Relaxed surfaces of Sc3GaO (Pm-3m)

Miller indices refer to the conventional cell with roughly a = 4.3 Å. A slab's termination, or an adsorbate's site, needn't be the most stable one. Unless it was free, the lattice is the bulk crystal's, which may come from another functional.

A (100) slab (4 Ga, 4 O and 12 Sc atoms), relaxed in PBEsol with the first 10 atoms held:
20
Lattice="4.3017 0 0 0 4.3017 0 0 0 29.9559" pbc="T T F"
Ga 0 0 11.752
Sc 2.151 2.151 11.752
Sc 2.151 0 13.903
Sc 0 2.151 13.903
O 2.151 2.151 13.903
Ga 0 0 16.053
Sc 2.151 2.151 16.053
Sc 2.151 0 18.204
Sc 0 2.151 18.204
O 2.151 2.151 18.204
Sc 2.151 2.151 7.393
Ga 0 0 7.673
Sc 2.151 0 9.568
Sc 0 2.151 9.568
O 2.151 2.151 9.581
Sc 2.151 2.151 20.349
Ga 0 0 20.406
Sc 2.151 0 22.48
Sc 0 2.151 22.48
O 2.151 2.151 22.595

A (110) slab (5 Ga, 5 O and 15 Sc atoms), relaxed in PBEsol:
25
Lattice="4.3017 0 0 0 6.0835 0 0 0 30.1088" pbc="T T F"
Sc 2.151 1.82 7.733
O 2.151 0.074 8.897
Sc 0 5.996 8.909
Ga 0 2.905 9.124
Sc 2.151 4.431 10.288
Sc 2.151 1.399 10.638
O 2.151 3.054 12.001
Ga 0 6.047 11.987
Sc 0 3.06 12.051
Sc 2.151 4.606 13.488
Sc 2.151 1.574 13.588
Sc 0 0.004 15.054
Ga 0 3.063 15.054
O 2.151 6.079 15.054
Sc 2.151 1.574 16.521
Sc 2.151 4.606 16.62
Sc 0 3.06 18.058
O 2.151 3.054 18.108
Ga 0 6.047 18.122
Sc 2.151 1.399 19.471
Sc 2.151 4.431 19.82
Ga 0 2.905 20.985
O 2.151 0.074 21.212
Sc 0 5.996 21.2
Sc 2.151 1.82 22.376

A (111) slab (6 Ga, 6 O and 18 Sc atoms), relaxed in PBEsol with the first 10 atoms held:
30
Lattice="6.0835 0 0 3.0418 5.2685 0 0 0 28.5597" pbc="T T F"
Ga 0 0 12.417
Sc 3.042 0 12.417
Sc 1.521 2.634 12.417
Sc 4.563 2.634 12.417
O 3.042 1.756 13.659
Sc 1.521 0.878 14.901
Sc 4.563 0.878 14.901
Sc 3.042 3.512 14.901
Ga 6.084 3.512 14.901
O 0 0 16.143
Sc 1.504 0.868 7.369
Sc 4.58 0.868 7.369
Sc 3.042 3.532 7.369
Ga 6.084 3.512 7.546
O 0 0 8.695
Ga 3.042 1.756 9.883
Sc 6.084 1.756 9.926
Sc 4.563 4.39 9.926
Sc 7.604 4.39 9.926
O 6.084 3.512 11.182
Ga 3.042 1.756 17.378
Sc 6.084 1.761 17.397
Sc 4.567 4.388 17.397
Sc 7.6 4.388 17.397
O 6.084 3.512 18.677
Ga 0 0 19.711
Sc 3.042 0.002 19.995
Sc 1.523 2.633 19.995
Sc 4.56 2.633 19.995
O 3.042 1.756 20.899

A (221) slab (16 Ga, 16 O and 48 Sc atoms), relaxed in PBEsol:
80
Lattice="6.0835 0 0 0 18.2506 0 0 0 26.3712" pbc="T T F"
O 0.051 1.15 7.687
Sc 4.085 5.515 7.805
Sc 1.059 14.619 7.835
Sc 0.081 3.088 8.03
Sc 3.109 12.2 8.151
Ga 3.147 2.983 8.319
Ga 0.105 12.055 8.278
Sc 1.572 0.413 8.727
Sc 4.605 0.499 8.763
O 5.918 5.074 8.797
Sc 4.635 9.514 8.763
Sc 1.551 9.588 8.789
O 2.897 14.177 8.843
Sc 0.048 7.018 9.595
Sc 3.098 16.15 9.585
Ga 3.077 7.142 9.736
Ga 0.052 16.267 9.752
Sc 1.649 4.6 10.118
Sc 4.728 13.743 10.106
O 0.043 9.096 10.284
O 3.08 18.216 10.253
Sc 4.691 4.457 10.475
Sc 1.678 13.602 10.535
Ga 3.076 11.092 10.926
Ga 0.018 2.002 11.016
Sc 3.013 1.988 11.027
Sc 6.081 11.121 11.027
O 3.019 4.041 11.747
Sc 1.538 8.597 11.745
Sc 4.586 8.603 11.733
Sc 1.545 17.732 11.732
Sc 4.584 17.746 11.743
O 6.057 13.169 11.757
Ga 0.012 6.102 12.467
Sc 3.05 6.067 12.495
Ga 3.058 15.241 12.48
Sc 6.072 15.199 12.513
Sc 4.384 12.714 13.016
Sc 1.386 3.6 13.064
O 3.071 8.104 13.184
O 0.03 17.244 13.187
Sc 4.427 3.497 13.308
Sc 1.342 12.634 13.355
Sc 0.008 1.03 13.876
Ga 3.053 0.996 13.904
Ga 0.016 10.107 13.892
Sc 3.03 10.149 13.858
O 6.06 3.056 14.624
Sc 1.542 7.602 14.628
Sc 4.587 7.616 14.639
O 3.016 12.179 14.614
Sc 1.544 16.745 14.638
Sc 4.58 16.751 14.626
Sc 6.055 5.109 15.345
Sc 3.039 14.227 15.344
Ga 3.06 5.096 15.355
Ga 0.034 14.256 15.445
Sc 4.72 11.746 15.836
Sc 1.649 2.641 15.896
O 0.038 7.132 16.118
O 3.085 16.252 16.087
Sc 4.691 2.497 16.253
Sc 1.686 11.605 16.266
Ga 3.094 9.081 16.619
Ga 0.035 18.206 16.635
Sc 3.09 0.08 16.776
Sc 0.056 9.198 16.787
O 5.938 11.171 17.529
O 2.876 2.023 17.574
Sc 1.564 6.599 17.609
Sc 4.614 6.685 17.644
Sc 1.593 15.834 17.608
Sc 4.593 15.76 17.582
Ga 0.105 4.114 18.052
Ga 3.147 13.293 18.093
Sc 0.067 13.148 18.22
Sc 3.123 4.009 18.341
Sc 4.101 10.729 18.536
Sc 1.044 1.583 18.566
O 3.093 5.947 18.684
